Relaxed surfaces of YWN2 (C2/m)

Miller indices refer to the conventional cell with roughly a = 10.8 Å, b = 3.2 Å, c = 5.6 Å, beta = 99.2°. A slab's termination, or an adsorbate's site, needn't be the most stable one. Unless it was free, the lattice is the bulk crystal's, which may come from another functional.

A (31-1) slab (20 N, 10 W and 10 Y atoms), relaxed in r2SCAN with the first 8 atoms held:
40
Lattice="6.3894 0 0 -3.1599 6.4998 0 0 0 24.637" pbc="T T F"
N 0.801 2.6 12.194
W -0.948 3.993 12.243
Y 2.389 0.797 12.319
Y 5.583 0.797 12.319
N 3.978 2.449 12.288
N -2.36 5.644 12.349
W 2.566 4.1 12.394
N 0.817 5.493 12.443
N 0.824 2.377 7.59
Y -0.702 4.104 7.62
Y 2.476 3.973 7.684
N -2.333 5.848 7.685
N 4.073 2.235 7.755
N 0.876 5.888 7.795
W 2.269 0.871 8.04
W 5.783 0.893 8.039
W 0.761 2.309 9.878
W 4.22 2.324 9.929
N 5.685 0.719 10.044
N 2.467 0.839 10.005
N 2.477 3.733 10.046
N -0.681 3.862 9.986
Y -2.315 5.484 10.083
Y 0.899 5.517 10.111
Y 0.719 2.576 14.526
N 2.31 0.754 14.632
N 5.482 0.875 14.593
Y 3.933 2.609 14.554
N -0.859 4.36 14.591
N 2.298 4.231 14.651
W -2.602 5.769 14.708
W 0.857 5.784 14.759
W 2.508 0.722 16.597
W 5.384 0.7 16.598
N 0.742 2.205 16.842
N -2.455 5.858 16.882
N 3.95 2.245 16.952
Y 2.319 3.989 17.017
Y -0.858 4.12 16.953
N 0.794 5.716 17.047

A (101) slab (20 N, 10 W and 10 Y atoms), relaxed in r2SCAN:
40
Lattice="3.2092 0 0 0 12.8736 0 0 0 24.742" pbc="T T F"
N 0 1.197 7.588
N 0 7.632 7.609
Y 1.605 2.934 7.651
Y 1.605 9.37 7.675
N 0 4.726 7.824
N 0 11.161 7.822
W 1.605 6.241 8.08
W 1.605 12.683 8.07
W 0 1.146 9.832
W 0 7.576 9.851
N 1.605 2.635 9.954
N 1.605 9.064 9.982
N 1.605 6.078 10.083
N 1.605 12.53 10.076
Y 0 4.305 10.249
Y 0 10.761 10.245
N 0 1.504 12.074
N 0 7.926 12.097
W 1.605 9.448 12.338
W 1.605 2.983 12.404
Y 1.605 6.215 12.371
Y 1.605 12.652 12.371
N 0 4.505 12.645
N 0 10.927 12.667
Y 0 1.67 14.497
Y 0 8.126 14.493
N 1.605 6.353 14.659
N 1.605 12.775 14.666
N 1.605 3.367 14.76
N 1.605 9.796 14.788
W 0 4.855 14.891
W 0 11.285 14.91
W 1.605 6.19 16.662
W 1.605 12.621 16.672
N 0 1.27 16.92
N 0 7.705 16.918
Y 1.605 3.061 17.067
N 0 4.799 17.133
Y 1.605 9.497 17.091
N 0 11.234 17.154
